Relaxed structures from a DFT study of Ti on W's site at the 1/2⟨111⟩ 71° mixed dislocation in W (Im-3m)

They can include metastable forms and reference structures, such as a clean host or a free molecule. Learned potentials proposed many of the starting structures, and made any amorphous part.

The defect in the dipole's cell (TiW608), relaxed in PBEsol with the first 420 atoms held:
609
Lattice="37.532 0 -0.4553 1.2473 31.2353 0.4388 0 0 8.1959" pbc="T T T"
W 36.922 8.81 -0.157
W 33.022 10.916 -0.154
W 36.726 13.341 -0.213
W 25.342 1.913 -0.13
W 33.29 2.059 -0.055
W 29.279 4.149 -0.1
W 21.42 4.219 -0.142
W 37.208 4.397 -0.07
W 25.363 6.362 -0.116
W 33.159 6.452 -0.11
W 17.566 6.561 -0.118
W 29.231 8.595 -0.12
W 21.526 8.669 -0.101
W 25.385 10.83 -0.106
W 17.797 11.057 -0.054
W 21.614 13.177 -0.065
W 37.399 0.061 0.01
W 13.908 8.953 -0.039
W 6.756 9.249 0.12
W 10.371 11.446 0.058
W 6.653 13.708 0.131
W 2.994 11.273 0.212
W 22.564 31.059 0.244
W 3.523 6.744 0.343
W 3.838 2.419 0.469
W 7.911 0.322 0.568
W 7.907 4.784 0.565
W 15.943 0.062 0.672
W 20.04 2.066 0.737
W 11.978 2.424 0.666
W 35.546 11.012 0.735
W 27.98 1.911 0.811
W 24.043 4.155 0.781
W 31.907 4.207 0.823
W 16.131 4.413 0.751
W 27.957 6.356 0.797
W 20.171 6.474 0.792
W 35.771 6.537 0.798
W 12.288 6.76 0.789
W 24.091 8.611 0.802
W 31.803 8.641 0.783
W 16.423 8.842 0.838
W 27.934 10.818 0.79
W 20.313 10.959 0.836
W 35.968 2.169 0.872
W 12.826 11.303 0.92
W 16.62 13.393 0.892
W 16.709 17.959 0.935
W 9.076 9.259 1.008
W 9.16 13.718 0.997
W 12.926 15.843 0.955
W 9.161 18.182 1.005
W 5.337 20.39 1.029
W 12.977 20.359 0.983
W 16.852 22.491 0.982
W 9.16 22.655 1.008
W 13.052 24.835 1.013
W 5.264 24.85 1.003
W 1.271 26.945 0.972
W 17.036 26.93 1.043
W 9.16 27.111 1.008
W 5.193 29.272 0.968
W 13.122 29.267 1.047
W 5.451 11.428 1.072
W 1.678 13.475 1.123
W 5.385 15.907 1.051
W 1.912 8.925 1.174
W 2.36 4.516 1.311
W 6.277 6.861 1.318
W 2.561 0.18 1.399
W 6.558 2.53 1.437
W 37.383 29.07 1.386
W 10.575 0.283 1.526
W 14.682 2.297 1.61
W 10.719 4.663 1.593
W 22.698 1.971 1.667
W 30.627 1.967 1.747
W 26.66 4.128 1.707
W 18.784 4.309 1.671
W 34.549 4.293 1.742
W 22.768 6.404 1.702
W 30.556 6.389 1.712
W 14.949 6.658 1.708
W 26.66 8.584 1.707
W 18.968 8.748 1.732
W 34.368 8.715 1.682
W 30.483 10.849 1.685
W 22.843 10.88 1.731
W 11.452 9.096 1.848
W 15.3 11.17 1.795
W 19.111 13.28 1.779
W 15.421 15.735 1.838
W 7.911 11.514 1.931
W 11.654 13.638 1.864
W 7.902 15.95 1.929
W 11.69 18.141 1.892
W 15.507 20.279 1.878
W 7.886 20.421 1.924
W 4.017 22.598 1.932
W 11.729 22.629 1.912
W 15.649 24.765 1.923
W 7.863 24.883 1.917
W 3.912 27.032 1.891
W 11.777 27.084 1.933
W 7.839 29.327 1.903
W 4.376 9.074 2.019
W 4.16 13.613 1.998
W 4.102 18.114 1.963
W 15.78 29.173 1.978
W 19.877 31.177 2.043
W 0.517 11.131 2.072
W 0.861 6.637 2.158
W 35.952 31.177 2.249
W 5.245 0.282 2.342
W 1.129 2.289 2.257
W 5.096 4.655 2.27
W 9.261 2.533 2.429
W 13.256 0.18 2.469
W 17.369 2.176 2.541
W 9.531 6.867 2.54
W 36.726 13.341 2.519
W 25.342 1.913 2.602
W 29.279 4.149 2.632
W 21.42 4.219 2.59
W 13.451 4.529 2.555
W 25.363 6.362 2.616
W 33.159 6.452 2.622
W 17.566 6.561 2.614
W 29.231 8.595 2.612
W 21.526 8.669 2.631
W 36.922 8.81 2.575
W 25.385 10.83 2.626
W 33.022 10.916 2.578
W 37.399 0.061 2.742
W 33.29 2.059 2.677
W 37.208 4.397 2.662
W 13.908 8.953 2.693
W 17.797 11.057 2.678
W 21.614 13.177 2.667
W 14.137 13.515 2.74
W 17.91 15.619 2.723
W 10.371 11.446 2.79
W 10.42 15.925 2.807
W 14.206 18.062 2.78
W 6.628 18.173 2.849
W 18.023 20.182 2.768
W 10.435 20.409 2.82
W 6.588 22.644 2.835
W 14.294 22.57 2.815
W 18.254 24.677 2.832
W 2.66 24.786 2.824
W 10.456 24.877 2.831
W 6.541 27.09 2.815
W 2.529 29.18 2.769
W 10.478 29.326 2.844
W 6.756 9.249 2.852
W 2.994 11.273 2.944
W 6.653 13.708 2.863
W 2.88 15.809 2.904
W 2.798 20.323 2.869
W 14.401 27.02 2.856
W 18.451 29.062 2.905
W 22.564 31.059 2.976
W 3.523 6.744 3.075
W 3.838 2.419 3.201
W 7.911 0.322 3.3
W 7.907 4.784 3.297
W 15.943 0.062 3.404
W 11.978 2.424 3.398
W 27.98 1.911 3.543
W 20.04 2.066 3.469
W 24.043 4.155 3.513
W 16.131 4.413 3.483
W 27.957 6.356 3.529
W 20.171 6.474 3.524
W 35.771 6.537 3.53
W 12.288 6.76 3.521
W 24.091 8.611 3.534
W 31.803 8.641 3.515
W 27.934 10.818 3.522
W 35.546 11.012 3.467
W 35.968 2.169 3.604
W 31.907 4.207 3.555
W 16.423 8.842 3.57
W 20.313 10.959 3.568
W 16.62 13.393 3.624
W 9.076 9.259 3.741
W 12.826 11.303 3.652
W 9.16 13.718 3.729
W 12.926 15.843 3.687
W 16.709 17.959 3.667
W 9.161 18.182 3.737
W 12.977 20.359 3.715
W 16.852 22.491 3.714
W 9.16 22.655 3.74
W 13.052 24.835 3.745
W 5.264 24.85 3.735
W 1.271 26.945 3.704
W 9.16 27.111 3.74
W 5.193 29.272 3.7
W 5.451 11.428 3.804
W 5.385 15.907 3.783
W 5.337 20.39 3.761
W 17.036 26.93 3.775
W 13.122 29.267 3.779
W 1.912 8.925 3.906
W 1.678 13.475 3.855
W 2.36 4.516 4.043
W 6.277 6.861 4.05
W 2.561 0.18 4.131
W 37.383 29.07 4.118
W 6.558 2.53 4.169
W 10.576 0.283 4.258
W 14.682 2.297 4.342
W 10.719 4.663 4.325
W 22.698 1.971 4.399
W 26.66 4.128 4.439
W 18.784 4.309 4.403
W 22.768 6.404 4.434
W 30.556 6.389 4.444
W 14.949 6.658 4.44
W 26.66 8.584 4.439
W 34.368 8.715 4.414
W 30.483 10.849 4.417
W 30.627 1.967 4.479
W 34.549 4.293 4.474
W 18.968 8.748 4.464
W 22.843 10.88 4.463
W 15.3 11.17 4.526
W 19.111 13.28 4.511
W 11.452 9.096 4.58
W 11.655 13.638 4.596
W 15.421 15.735 4.57
W 11.69 18.141 4.624
W 15.507 20.279 4.61
W 11.729 22.629 4.644
W 7.863 24.883 4.649
W 3.912 27.032 4.623
W 7.839 29.327 4.635
W 7.911 11.514 4.663
W 4.16 13.613 4.73
W 7.902 15.95 4.661
W 4.102 18.114 4.695
W 7.886 20.421 4.656
W 4.017 22.598 4.664
W 15.649 24.765 4.655
W 11.777 27.084 4.665
W 15.78 29.173 4.71
W 4.376 9.074 4.751
W 0.517 11.131 4.804
W 19.877 31.177 4.775
W 0.861 6.637 4.89
W 1.129 2.289 4.989
W 5.096 4.655 5.002
W 35.952 31.177 4.981
W 5.245 0.282 5.074
W 13.256 0.18 5.201
W 9.261 2.533 5.161
W 25.342 1.913 5.334
W 17.369 2.176 5.273
W 21.42 4.219 5.322
W 13.451 4.529 5.287
W 25.363 6.362 5.348
W 17.566 6.561 5.346
W 9.53 6.866 5.272
W 29.231 8.595 5.344
W 36.922 8.81 5.307
W 33.022 10.916 5.31
W 36.726 13.341 5.251
W 33.29 2.059 5.409
W 29.279 4.149 5.364
W 37.207 4.397 5.394
W 33.159 6.452 5.354
W 21.526 8.669 5.363
W 13.908 8.953 5.425
W 25.385 10.83 5.358
W 17.797 11.057 5.41
W 21.614 13.177 5.399
W 37.399 0.061 5.474
W 10.371 11.446 5.522
W 14.137 13.515 5.472
W 17.91 15.619 5.455
W 10.42 15.925 5.539
W 14.206 18.062 5.511
W 18.023 20.182 5.5
W 14.294 22.57 5.547
W 6.541 27.09 5.547
W 2.529 29.18 5.501
W 6.756 9.249 5.584
W 6.653 13.708 5.595
W 2.88 15.809 5.636
W 6.628 18.173 5.581
W 2.798 20.323 5.601
W 10.435 20.409 5.552
W 6.588 22.644 5.567
W 18.254 24.677 5.564
W 2.66 24.786 5.556
W 10.456 24.877 5.563
W 14.401 27.02 5.588
W 18.451 29.062 5.637
W 10.478 29.326 5.576
W 2.994 11.273 5.676
W 22.564 31.059 5.708
W 3.523 6.744 5.807
W 3.838 2.419 5.933
W 7.911 0.322 6.032
W 7.907 4.784 6.029
W 15.943 0.062 6.136
W 11.978 2.424 6.13
W 20.04 2.066 6.201
W 24.043 4.155 6.245
W 16.131 4.413 6.215
W 31.803 8.641 6.246
W 35.546 11.012 6.199
W 27.98 1.911 6.275
W 35.968 2.169 6.336
W 31.907 4.207 6.287
W 27.957 6.356 6.261
W 20.171 6.474 6.256
W 35.771 6.537 6.262
W 12.288 6.76 6.253
W 24.091 8.611 6.266
W 16.423 8.842 6.302
W 27.934 10.818 6.254
W 20.313 10.959 6.3
W 12.826 11.303 6.384
W 16.62 13.393 6.356
W 12.926 15.843 6.419
W 16.709 17.959 6.399
W 12.977 20.359 6.447
W 16.852 22.491 6.446
W 1.271 26.945 6.436
W 5.193 29.272 6.432
W 9.076 9.26 6.472
W 5.451 11.428 6.536
W 9.16 13.718 6.46
W 5.385 15.907 6.515
W 9.161 18.182 6.469
W 5.337 20.39 6.493
W 9.16 22.655 6.472
W 13.052 24.835 6.477
W 5.264 24.85 6.467
W 17.036 26.93 6.507
W 9.16 27.111 6.472
W 13.122 29.267 6.511
W 1.912 8.925 6.638
W 1.678 13.475 6.587
W 2.36 4.516 6.775
W 6.277 6.861 6.782
W 2.561 0.18 6.863
W 6.558 2.53 6.901
W 37.383 29.07 6.85
W 10.575 0.283 6.99
W 22.698 1.971 7.132
W 14.682 2.297 7.074
W 18.784 4.309 7.135
W 10.719 4.663 7.057
W 34.368 8.715 7.146
W 30.483 10.849 7.149
W 30.627 1.967 7.211
W 26.66 4.128 7.171
W 34.549 4.293 7.206
W 22.768 6.404 7.166
W 30.556 6.389 7.176
W 14.949 6.658 7.172
W 26.66 8.584 7.171
W 18.968 8.748 7.196
W 22.843 10.88 7.195
W 19.111 13.28 7.243
W 11.452 9.096 7.312
W 15.3 11.17 7.259
W 11.654 13.638 7.328
W 15.421 15.735 7.302
W 15.507 20.279 7.342
W 7.911 11.514 7.395
W 7.902 15.95 7.393
W 4.102 18.114 7.427
W 11.69 18.141 7.356
W 7.886 20.421 7.388
W 4.017 22.598 7.396
W 11.729 22.629 7.376
W 15.649 24.765 7.387
W 7.863 24.883 7.381
W 3.912 27.032 7.355
W 11.777 27.084 7.397
W 15.78 29.173 7.442
W 7.839 29.327 7.367
W 4.376 9.074 7.483
W 0.517 11.131 7.536
W 4.16 13.613 7.462
W 19.877 31.177 7.507
W 0.861 6.637 7.622
W 1.129 2.289 7.721
W 5.096 4.655 7.734
W 35.952 31.177 7.713
W 5.245 0.282 7.806
W 13.256 0.18 7.933
W 9.261 2.532 7.893
W 17.369 2.176 8.005
W 13.451 4.529 8.019
W 9.531 6.866 8.004
W 14.137 13.515 8.204
W 17.91 15.619 8.187
W 14.206 18.062 8.244
W 18.023 20.182 8.232
W 2.529 29.18 8.234
W 10.42 15.925 8.271
W 6.628 18.173 8.313
W 2.798 20.323 8.333
W 10.435 20.409 8.284
W 6.588 22.644 8.299
W 14.294 22.57 8.279
W 18.254 24.677 8.296
W 2.66 24.786 8.288
W 10.456 24.877 8.295
W 14.401 27.02 8.32
W 6.541 27.09 8.279
W 10.478 29.326 8.308
W 2.88 15.809 8.368
W 18.451 29.062 8.369
W 29.192 13.066 -0.135
W 26.303 24.37 0.176
W 22.37 26.709 0.16
W 26.561 28.705 0.285
W 30.725 26.583 0.449
W 30.575 30.957 0.373
W 34.691 28.949 0.456
W 35.298 20.111 0.64
W 34.954 24.6 0.554
W 35.432 15.555 0.688
W 31.66 17.625 0.719
W 31.414 22.169 0.681
W 24.13 13.098 0.822
W 31.718 13.125 0.75
W 27.919 15.289 0.784
W 24.168 17.602 0.85
W 27.91 19.728 0.781
W 20.4 15.504 0.876
W 20.522 20.07 0.919
W 24.373 22.144 0.871
W 1.451 22.523 1.032
W 20.873 24.58 1.006
W 1.59 18.019 1.079
W 25.102 26.575 1.123
W 21.139 28.941 1.104
W 25.245 30.956 1.189
W 29.263 28.709 1.279
W 33.258 31.059 1.315
W 29.539 24.366 1.398
W 33.458 26.723 1.403
W 37.804 20.227 1.522
W 33.885 22.315 1.528
W 37.579 24.701 1.46
W 34.229 13.222 1.634
W 37.92 15.685 1.569
W 34.141 17.764 1.59
W 30.365 19.816 1.634
W 26.659 13.057 1.709
W 30.436 15.331 1.663
W 26.665 17.526 1.715
W 26.753 21.98 1.703
W 22.895 15.396 1.758
W 19.201 17.846 1.822
W 22.996 19.936 1.795
W 19.399 22.397 1.876
W 23.536 24.478 1.926
W 19.69 26.825 1.963
W 23.844 28.813 2.049
W 27.914 26.457 2.15
W 27.909 30.916 2.146
W 31.982 28.82 2.246
W 36.143 26.84 2.329
W 36.426 22.429 2.413
W 32.296 24.495 2.371
W 32.94 15.43 2.541
W 36.625 17.899 2.471
W 32.822 19.965 2.498
W 29.192 13.066 2.597
W 25.401 15.314 2.639
W 29.168 17.528 2.583
W 29.062 21.99 2.601
W 21.685 17.724 2.706
W 25.448 19.793 2.659
W 21.915 22.286 2.755
W 26.301 24.375 2.91
W 22.371 26.708 2.892
W 26.561 28.706 3.018
W 30.574 30.957 3.104
W 30.725 26.583 3.177
W 34.692 28.95 3.188
W 34.956 24.6 3.284
W 35.433 15.554 3.42
W 31.66 17.626 3.449
W 35.3 20.109 3.37
W 31.441 22.167 3.42
W 31.718 13.124 3.482
W 27.919 15.288 3.515
W 27.908 19.724 3.514
W 24.13 13.098 3.554
W 20.4 15.504 3.608
W 24.168 17.601 3.581
W 24.373 22.143 3.601
W 20.521 20.069 3.652
W 20.873 24.58 3.738
W 1.59 18.019 3.81
W 1.449 22.523 3.763
W 21.139 28.942 3.836
W 25.104 26.574 3.856
W 25.245 30.956 3.92
W 29.263 28.71 4.01
W 33.258 31.059 4.048
W 29.543 24.384 4.125
W 33.458 26.722 4.136
W 37.58 24.701 4.192
W 37.92 15.685 4.301
W 34.139 17.764 4.323
W 37.805 20.227 4.255
W 33.904 22.314 4.265
W 26.659 13.056 4.441
W 34.229 13.221 4.367
W 30.436 15.332 4.396
W 26.661 17.52 4.448
W 30.37 19.808 4.37
W 26.744 21.979 4.439
W 22.894 15.395 4.491
W 22.997 19.937 4.529
W 19.201 17.846 4.554
W 19.401 22.396 4.609
W 23.537 24.477 4.659
W 19.69 26.825 4.695
W 23.843 28.814 4.781
W 27.916 26.458 4.884
W 27.909 30.916 4.878
W 31.982 28.82 4.978
W 36.427 22.429 5.146
W 32.301 24.493 5.101
W 36.143 26.841 5.061
W 36.625 17.898 5.203
W 32.826 19.967 5.228
W 29.192 13.066 5.328
W 32.941 15.43 5.273
W 29.164 17.529 5.312
W 29.061 21.996 5.324
W 25.401 15.314 5.371
W 21.685 17.725 5.438
W 25.453 19.791 5.39
W 21.918 22.286 5.487
W 26.307 24.374 5.642
W 22.371 26.708 5.624
W 26.56 28.706 5.75
W 30.575 30.957 5.837
W 30.722 26.579 5.912
W 34.691 28.95 5.92
W 34.956 24.601 6.017
W 35.301 20.109 6.104
W 31.718 13.125 6.215
W 27.919 15.288 6.248
W 35.432 15.555 6.153
W 31.656 17.632 6.182
W 31.429 22.162 6.156
W 24.13 13.098 6.286
W 20.4 15.504 6.34
W 24.167 17.601 6.314
W 27.917 19.732 6.251
W 24.391 22.146 6.339
W 20.522 20.07 6.384
W 1.59 18.018 6.543
W 1.45 22.523 6.496
W 20.873 24.58 6.47
W 25.104 26.574 6.587
W 21.139 28.942 6.568
W 29.262 28.707 6.743
W 25.245 30.956 6.653
W 33.259 31.06 6.78
W 29.556 24.372 6.859
W 37.58 24.701 6.924
W 33.457 26.721 6.868
W 37.92 15.685 7.033
W 37.804 20.227 6.987
W 33.9 22.314 6.996
W 34.23 13.22 7.099
W 30.436 15.332 7.126
W 34.139 17.765 7.054
W 30.368 19.809 7.103
W 26.659 13.057 7.173
W 22.895 15.396 7.223
W 26.661 17.521 7.179
W 26.762 21.98 7.175
W 19.201 17.847 7.286
W 22.999 19.938 7.259
W 19.399 22.396 7.341
W 23.537 24.477 7.389
W 19.69 26.825 7.427
W 23.843 28.814 7.513
W 27.915 26.455 7.616
W 27.909 30.916 7.61
W 31.98 28.818 7.709
W 32.292 24.494 7.834
W 36.143 26.84 7.793
W 36.625 17.899 7.935
W 36.424 22.429 7.879
W 32.939 15.432 8.004
W 29.167 17.529 8.046
W 32.82 19.968 7.962
W 25.402 15.316 8.103
W 25.452 19.795 8.121
Ti 29.05 21.989 8.063
W 21.685 17.724 8.17
W 21.918 22.286 8.217
